Relaxed structures from a DFT study of Pt on Si's site at the 90° Shockley partial in Si (Fd-3m)

They can include metastable forms and reference structures, such as a clean host or a free molecule. Learned potentials proposed many of the starting structures, and made any amorphous part.

The defect in the dipole's cell (PtSi575, charge +1), relaxed in r2SCAN:
576
Lattice="18.8602 -18.9094 0.0129 21.0645 18.9094 -0.0214 0 0 15.3992" pbc="T T T"
Si 19.639 -16.148 0.014
Si 21.829 -15.346 0.017
Si 15.066 -12.998 0.011
Si 21.737 -12.986 0.014
Si 17.288 -12.204 0.015
Si 23.923 -12.155 0.013
Si 10.545 -9.872 0.015
Si 17.259 -9.838 0.013
Si 23.9 -9.81 0.012
Si 19.484 -9.053 0.013
Si 19.515 -6.693 0.016
Si 26.13 -6.681 0.008
Si 8.26 -5.886 0.009
Si 15.067 -5.898 0.008
Si 21.741 -5.903 0.016
Si 28.334 -5.897 0.007
Si 15.166 -3.53 0.009
Si 21.841 -3.548 0.023
Si 28.384 -3.529 0.039
Si 3.682 -2.759 0.016
Si 17.44 -2.757 0.011
Si 24.065 -2.75 0.025
Si 17.74 -0.407 0.019
Si 24.359 -0.408 0.024
Si 1.081 0.396 0.02
Si 19.98 0.395 0.005
Si 20.262 2.745 0.014
Si 34.006 2.704 0.003
Si 7.339 2.792 0.002
Si 13.744 2.896 0.019
Si 29.308 3.407 0.04
Si 22.513 3.537 0.015
Si 36.219 3.545 -0.003
Si 15.954 3.603 0.011
Si 29.353 5.811 0.02
Si 16.017 5.939 0.011
Si 22.621 5.896 0.01
Si 31.6 6.633 -0.004
Si 18.228 6.708 0.006
Si 24.868 6.665 0.011
Si 24.897 9.035 0.004
Si 11.641 9.07 -0.011
Si 18.251 9.056 0.004
Si 13.85 9.826 0.021
Si 20.459 9.845 -0.001
Si 27.13 9.823 0.013
Si 13.825 12.159 0.048
Si 20.424 12.203 -0.008
Si 27.105 12.2 -0.001
Si 22.635 12.99 -0.008
Si 22.537 15.351 -0.013
Si 3.346 -0.399 0.076
Si 7.628 0.428 0.072
Si 30.608 -2.858 0.15
Si 13.348 0.613 0.267
Si 31.102 -0.611 0.639
Si 11.134 0.617 1.259
Si 33.32 -0.596 1.64
Si 11.719 -3.425 1.808
Si 10.577 2.869 1.762
Si 16.319 -16.147 1.932
Si 18.523 -15.346 1.939
Si 18.419 -12.988 1.936
Si 25.023 -12.955 1.924
Si 13.892 -12.257 1.934
Si 20.628 -12.198 1.937
Si 13.89 -9.864 1.929
Si 20.595 -9.84 1.936
Si 27.186 -9.811 1.908
Si 16.129 -9.064 1.94
Si 29.402 -9.078 1.918
Si 9.43 -9.045 1.941
Si 22.804 -9.04 1.938
Si 29.397 -6.752 1.922
Si 16.163 -6.687 1.944
Si 22.832 -6.689 1.94
Si 9.435 -6.64 1.929
Si 18.409 -5.909 1.943
Si 25.046 -5.905 1.935
Si 11.686 -5.825 1.87
Si 25.133 -3.554 1.942
Si 4.835 -3.537 1.945
Si 33.749 -2.884 1.915
Si 20.76 -2.753 1.946
Si 14.055 -2.701 1.913
Si 21.007 -0.398 1.949
Si 27.553 -0.41 1.914
Si 23.255 0.397 1.927
Si 37.697 0.4 1.889
Si 23.609 2.739 1.94
Si 4.075 2.762 1.932
Si 16.968 2.754 1.942
Si 32.724 3.381 1.922
Si 19.194 3.543 1.941
Si 25.908 3.473 1.929
Si 6.227 3.61 1.905
Si 12.712 3.731 1.924
Si 32.716 5.797 1.916
Si 19.3 5.899 1.933
Si 25.988 5.854 1.927
Si 12.734 6.039 1.931
Si 14.951 6.737 1.936
Si 21.524 6.692 1.933
Si 8.342 6.774 1.863
Si 28.267 9.023 1.936
Si 14.955 9.065 1.942
Si 21.559 9.054 1.927
Si 17.156 9.845 1.928
Si 23.784 9.838 1.926
Si 17.118 12.19 1.92
Si 23.759 12.205 1.921
Si 19.312 12.986 1.917
Si 25.981 13.005 1.924
Si 19.21 15.339 1.904
Si 21.398 16.14 1.908
Si 21.073 18.499 1.91
Si 31.598 -6.011 2.012
Si 18.512 -3.544 1.95
Si 27.345 -2.769 1.975
Si 7.058 -2.707 1.955
Si 14.528 -0.372 2.014
Si 4.478 0.413 1.996
Si 16.747 0.399 1.969
Si 30.373 2.637 2.021
Si 28.248 6.622 1.957
Si 31.581 -3.688 2.079
Si 6.79 -0.341 2.106
Si 29.77 0.336 2.297
Si 11.235 -0.341 3.467
Si 34.261 0.341 3.647
Si 9.467 3.686 3.697
Si 26.088 -9.068 3.842
Si 12.774 -9.033 3.846
Si 12.791 -6.633 3.826
Si 10.66 -2.648 3.756
Si 36.569 -0.416 3.767
Si 1.097 0.402 3.834
Si 26.494 0.372 3.817
Si 33.985 2.704 3.816
Si 13.685 2.785 3.832
Si 36.209 3.532 3.828
Si 9.448 6.011 3.766
Si 24.876 6.677 3.849
Si 11.64 6.78 3.849
Si 18.241 9.036 3.85
Si 24.913 9.054 3.847
Si 20.416 12.192 3.843
Si 27.148 12.25 3.845
Si 22.625 12.978 3.844
Si 22.52 15.338 3.834
Si 18.112 16.146 3.827
Si 19.644 -16.147 3.864
Si 21.832 -15.344 3.868
Si 15.062 -13.01 3.854
Si 21.731 -12.991 3.862
Si 17.286 -12.214 3.859
Si 23.925 -12.194 3.859
Si 10.546 -9.873 3.861
Si 17.26 -9.848 3.859
Si 23.888 -9.85 3.859
Si 19.485 -9.06 3.86
Si 19.518 -6.699 3.862
Si 26.091 -6.741 3.856
Si 28.307 -6.039 3.852
Si 15.051 -5.871 3.867
Si 21.742 -5.905 3.863
Si 8.323 -5.805 3.863
Si 28.328 -3.734 3.864
Si 34.819 -3.607 3.864
Si 15.124 -3.493 3.876
Si 21.844 -3.549 3.865
Si 8.311 -3.39 3.854
Si 3.657 -2.769 3.86
Si 24.069 -2.758 3.864
Si 17.416 -2.744 3.877
Si 3.33 -0.408 3.864
Si 17.707 -0.393 3.94
Si 24.279 -0.403 3.858
Si 13.433 0.426 3.909
Si 19.968 0.398 3.902
Si 20.267 2.749 3.868
Si 26.98 2.696 3.893
Si 7.293 2.894 3.857
Si 22.517 3.543 3.862
Si 15.904 3.55 3.863
Si 29.354 5.818 3.912
Si 15.995 5.902 3.861
Si 22.628 5.906 3.858
Si 31.606 6.632 3.85
Si 18.211 6.684 3.857
Si 11.636 9.102 3.853
Si 13.859 9.813 3.873
Si 20.45 9.833 3.852
Si 27.151 9.857 3.853
Si 13.845 12.135 3.9
Si 16.023 12.958 3.853
Si 30.465 -2.873 4.007
Si 29.319 3.419 3.971
Si 7.701 0.603 4.122
Si 29.901 -0.623 4.498
Si 9.905 0.608 5.125
Si 27.699 -0.619 5.529
Si 10.443 2.854 5.63
Si 11.709 -3.435 5.742
Si 33.429 -0.427 5.677
Si 37.7 0.396 5.689
Si 8.355 6.75 5.717
Si 21.103 18.508 5.734
Si 16.298 -16.154 5.778
Si 18.508 -15.357 5.787
Si 18.41 -12.997 5.788
Si 25.02 -12.944 5.798
Si 13.94 -12.206 5.779
Si 20.62 -12.208 5.789
Si 20.585 -9.85 5.789
Si 13.914 -9.83 5.769
Si 27.193 -9.827 5.763
Si 22.794 -9.059 5.783
Si 29.4 -9.064 5.793
Si 9.43 -9.048 5.787
Si 16.149 -9.047 5.782
Si 16.179 -6.679 5.782
Si 22.816 -6.712 5.788
Si 29.4 -6.743 5.798
Si 9.434 -6.647 5.785
Si 31.607 -6.006 5.831
Si 18.423 -5.905 5.787
Si 25.027 -5.942 5.782
Si 11.681 -5.832 5.765
Si 4.817 -3.553 5.778
Si 25.09 -3.607 5.789
Si 18.531 -3.545 5.79
Si 27.299 -2.898 5.77
Si 20.78 -2.751 5.793
Si 33.708 -2.792 5.766
Si 7.027 -2.709 5.77
Si 14.017 -2.695 5.825
Si 21.058 -0.4 5.81
Si 4.313 0.406 5.818
Si 23.292 0.404 5.802
Si 16.955 2.749 5.794
Si 4.076 2.772 5.782
Si 23.6 2.753 5.794
Si 19.19 3.536 5.791
Si 25.872 3.53 5.795
Si 32.86 3.509 5.775
Si 6.235 3.63 5.801
Si 12.656 3.589 5.757
Si 12.7 5.937 5.764
Si 19.298 5.897 5.785
Si 25.974 5.893 5.787
Si 32.784 5.882 5.769
Si 14.917 6.691 5.784
Si 21.526 6.685 5.785
Si 28.228 6.666 5.805
Si 14.94 9.029 5.794
Si 21.558 9.046 5.778
Si 28.259 9.05 5.785
Si 17.147 9.814 5.774
Si 23.786 9.822 5.778
Si 17.123 12.157 5.764
Si 23.754 12.191 5.769
Si 19.31 12.985 5.766
Si 25.974 12.99 5.768
Si 19.219 15.344 5.755
Si 21.408 16.144 5.76
Si 31.584 -3.684 5.873
Si 6.523 -0.375 5.882
Si 16.588 0.406 5.867
Si 30.636 2.679 5.872
Si 14.265 -0.333 5.958
Si 31.246 0.371 6.114
Si 9.811 -0.372 7.311
Si 26.774 0.33 7.527
Si 10.407 -2.681 7.598
Si 36.729 -0.41 7.646
Si 34.524 0.373 7.574
Si 9.463 3.678 7.59
Si 9.439 6.001 7.645
Si 19.637 -16.15 7.715
Si 21.828 -15.349 7.718
Si 15.071 -12.994 7.71
Si 21.735 -12.99 7.714
Si 17.292 -12.201 7.714
Si 23.921 -12.16 7.714
Si 10.55 -9.863 7.714
Si 17.262 -9.834 7.713
Si 23.898 -9.817 7.712
Si 12.786 -9.051 7.697
Si 19.487 -9.05 7.714
Si 26.106 -9.036 7.688
Si 12.815 -6.666 7.676
Si 19.521 -6.688 7.717
Si 26.129 -6.696 7.705
Si 8.26 -5.885 7.709
Si 15.071 -5.895 7.709
Si 21.748 -5.898 7.714
Si 28.343 -5.932 7.718
Si 28.392 -3.591 7.723
Si 34.815 -3.634 7.665
Si 8.184 -3.511 7.698
Si 15.17 -3.528 7.711
Si 21.858 -3.538 7.721
Si 3.681 -2.759 7.717
Si 17.446 -2.755 7.716
Si 24.093 -2.751 7.713
Si 17.753 -0.406 7.733
Si 24.461 -0.409 7.657
Si 1.078 0.395 7.724
Si 20 0.394 7.729
Si 20.267 2.745 7.721
Si 27.031 2.687 7.671
Si 34.018 2.707 7.701
Si 7.337 2.791 7.703
Si 13.741 2.898 7.72
Si 29.337 3.44 7.73
Si 22.518 3.535 7.725
Si 36.227 3.55 7.696
Si 15.952 3.605 7.714
Si 29.364 5.834 7.712
Si 16.016 5.94 7.713
Si 22.624 5.896 7.716
Si 31.611 6.646 7.693
Si 11.643 6.747 7.687
Si 18.227 6.709 7.708
Si 24.871 6.659 7.724
Si 24.899 9.032 7.712
Si 11.64 9.071 7.695
Si 18.25 9.057 7.705
Si 13.853 9.817 7.718
Si 20.459 9.847 7.701
Si 27.13 9.825 7.714
Si 13.833 12.146 7.741
Si 20.424 12.204 7.693
Si 27.104 12.201 7.7
Si 16.025 12.939 7.679
Si 22.635 12.99 7.694
Si 22.537 15.351 7.688
Si 18.111 16.134 7.676
Si 30.606 -2.863 7.828
Si 3.344 -0.399 7.778
Si 7.626 0.428 7.771
Si 13.345 0.615 7.969
Si 31.166 -0.616 8.279
Si 11.131 0.617 8.959
Si 33.346 -0.61 9.327
Si 11.718 -3.425 9.508
Si 27.652 -0.413 9.547
Si 10.575 2.869 9.463
Si 16.32 -16.146 9.636
Si 18.523 -15.345 9.641
Si 18.42 -12.986 9.637
Si 25.022 -12.955 9.626
Si 13.9 -12.25 9.634
Si 20.629 -12.196 9.637
Si 13.895 -9.858 9.629
Si 20.598 -9.837 9.636
Si 27.185 -9.811 9.612
Si 16.134 -9.059 9.64
Si 29.4 -9.08 9.632
Si 9.432 -9.043 9.641
Si 22.807 -9.036 9.637
Si 29.395 -6.756 9.64
Si 16.17 -6.682 9.645
Si 22.84 -6.684 9.638
Si 9.435 -6.638 9.629
Si 18.418 -5.904 9.644
Si 25.055 -5.898 9.629
Si 11.687 -5.824 9.57
Si 4.834 -3.537 9.647
Si 25.158 -3.545 9.638
Si 33.76 -2.898 9.606
Si 27.379 -2.77 9.646
Si 14.055 -2.7 9.613
Si 20.782 -2.749 9.647
Si 21.091 -0.401 9.649
Si 23.388 0.379 9.62
Si 37.7 0.401 9.607
Si 23.637 2.73 9.64
Si 4.074 2.761 9.633
Si 16.967 2.755 9.643
Si 25.936 3.445 9.643
Si 32.741 3.395 9.617
Si 19.194 3.544 9.643
Si 6.226 3.61 9.606
Si 12.709 3.732 9.625
Si 26.003 5.838 9.642
Si 32.726 5.808 9.614
Si 19.299 5.901 9.635
Si 12.733 6.04 9.634
Si 14.949 6.738 9.637
Si 21.525 6.692 9.636
Si 8.341 6.774 9.566
Si 28.268 9.025 9.636
Si 14.954 9.066 9.644
Si 21.559 9.054 9.629
Si 17.155 9.846 9.628
Si 23.785 9.838 9.63
Si 17.118 12.19 9.621
Si 23.759 12.205 9.623
Si 19.312 12.987 9.618
Si 25.981 13.005 9.625
Si 19.21 15.34 9.607
Si 21.398 16.141 9.611
Si 21.075 18.501 9.621
Si 31.602 -6.029 9.699
Si 31.596 -3.713 9.744
Si 18.527 -3.539 9.651
Si 7.058 -2.707 9.656
Si 14.527 -0.371 9.714
Si 4.476 0.413 9.698
Si 16.746 0.401 9.671
Si 30.398 2.665 9.705
Si 28.256 6.625 9.657
Si 6.789 -0.341 9.806
Si 29.86 0.357 9.906
Si 11.232 -0.342 11.165
Si 34.225 0.331 11.359
Si 9.467 3.686 11.398
Si 26.089 -9.055 11.544
Si 12.777 -9.03 11.546
Si 12.793 -6.631 11.525
Si 10.658 -2.649 11.456
Si 36.548 -0.417 11.476
Si 1.099 0.404 11.541
Si 33.978 2.7 11.52
Si 13.684 2.784 11.531
Si 36.204 3.53 11.53
Si 9.448 6.012 11.467
Si 31.613 6.638 11.549
Si 24.916 9.048 11.548
Si 20.415 12.193 11.544
Si 27.148 12.248 11.545
Si 22.624 12.981 11.544
Si 22.519 15.339 11.536
Si 18.107 16.147 11.529
Si 19.645 -16.145 11.565
Si 21.833 -15.341 11.569
Si 15.061 -13.012 11.555
Si 21.733 -12.988 11.563
Si 17.286 -12.213 11.56
Si 23.926 -12.188 11.56
Si 10.55 -9.869 11.561
Si 17.263 -9.846 11.56
Si 23.891 -9.841 11.56
Si 19.489 -9.057 11.561
Si 19.527 -6.696 11.563
Si 26.093 -6.723 11.558
Si 28.297 -5.999 11.561
Si 15.054 -5.869 11.566
Si 21.752 -5.898 11.563
Si 8.323 -5.806 11.563
Si 28.336 -3.676 11.576
Si 34.815 -3.612 11.565
Si 15.127 -3.491 11.574
Si 21.864 -3.544 11.568
Si 8.31 -3.391 11.554
Si 3.656 -2.768 11.562
Si 24.096 -2.756 11.567
Si 17.421 -2.743 11.573
Si 3.331 -0.407 11.567
Si 17.725 -0.393 11.629
Si 24.406 -0.418 11.592
Si 26.691 0.278 11.552
Si 13.428 0.426 11.606
Si 19.998 0.394 11.584
Si 20.276 2.746 11.563
Si 27.04 2.662 11.623
Si 7.293 2.894 11.558
Si 22.529 3.533 11.558
Si 15.901 3.553 11.562
Si 29.366 5.825 11.609
Si 15.993 5.905 11.562
Si 22.633 5.898 11.555
Si 18.209 6.686 11.557
Si 24.883 6.667 11.552
Si 11.64 6.778 11.554
Si 18.239 9.038 11.55
Si 11.635 9.1 11.56
Si 13.857 9.817 11.576
Si 20.448 9.835 11.552
Si 27.153 9.854 11.554
Si 13.84 12.139 11.601
Si 16.02 12.955 11.554
Si 30.507 -2.89 11.661
Si 29.347 3.431 11.668
Si 7.702 0.604 11.822
Si 29.898 -0.66 12.037
Si 9.905 0.608 12.826
Si 10.444 2.853 13.33
Si 11.709 -3.435 13.441
Pt 27.911 -0.456 13.386
Si 33.347 -0.447 13.379
Si 37.688 0.394 13.392
Si 8.355 6.754 13.417
Si 21.095 18.509 13.436
Si 16.296 -16.154 13.479
Si 18.507 -15.355 13.488
Si 18.413 -12.993 13.488
Si 25.021 -12.941 13.498
Si 13.934 -12.212 13.48
Si 20.624 -12.199 13.489
Si 13.911 -9.834 13.469
Si 20.595 -9.839 13.489
Si 27.192 -9.821 13.463
Si 9.429 -9.051 13.488
Si 29.396 -9.053 13.493
Si 16.147 -9.05 13.482
Si 22.806 -9.037 13.484
Si 16.179 -6.681 13.48
Si 22.837 -6.681 13.491
Si 29.39 -6.727 13.496
Si 9.434 -6.649 13.485
Si 31.599 -5.998 13.533
Si 18.424 -5.906 13.485
Si 25.056 -5.891 13.487
Si 11.68 -5.833 13.464
Si 4.819 -3.554 13.477
Si 18.533 -3.546 13.486
Si 25.147 -3.531 13.508
Si 20.783 -2.751 13.489
Si 33.699 -2.799 13.467
Si 7.028 -2.71 13.47
Si 14.016 -2.696 13.521
Si 27.353 -2.727 13.481
Si 21.072 -0.401 13.497
Si 4.318 0.408 13.518
Si 23.315 0.393 13.494
Si 16.955 2.748 13.489
Si 23.606 2.742 13.49
Si 4.078 2.773 13.481
Si 19.191 3.536 13.483
Si 25.885 3.499 13.499
Si 32.848 3.499 13.479
Si 6.236 3.632 13.501
Si 12.657 3.586 13.457
Si 12.701 5.932 13.464
Si 19.298 5.896 13.481
Si 25.981 5.872 13.486
Si 32.777 5.874 13.471
Si 14.916 6.695 13.486
Si 21.527 6.683 13.479
Si 28.232 6.656 13.507
Si 14.938 9.035 13.497
Si 21.559 9.045 13.474
Si 28.259 9.043 13.486
Si 17.146 9.816 13.475
Si 23.786 9.825 13.473
Si 17.121 12.159 13.467
Si 23.754 12.193 13.466
Si 19.308 12.985 13.466
Si 25.975 12.99 13.468
Si 19.213 15.344 13.456
Si 21.404 16.144 13.461
Si 31.571 -3.677 13.574
Si 6.526 -0.375 13.582
Si 16.588 0.405 13.552
Si 30.619 2.67 13.579
Si 14.265 -0.334 13.651
Si 31.11 0.335 13.822
Si 9.813 -0.373 15.012
Si 10.408 -2.682 15.298
Si 36.696 -0.414 15.338
Si 26.641 0.242 15.278
Si 34.474 0.367 15.262
Si 9.464 3.678 15.289
Si 9.44 6.002 15.343
Si 12.781 -9.057 15.396
Si 26.108 -9.025 15.387
Si 12.812 -6.67 15.375
Si 34.802 -3.63 15.372
Si 8.185 -3.512 15.397
Si 27 2.63 15.384
Si 11.644 6.746 15.383
Si 16.02 12.942 15.381
Si 18.102 16.133 15.377
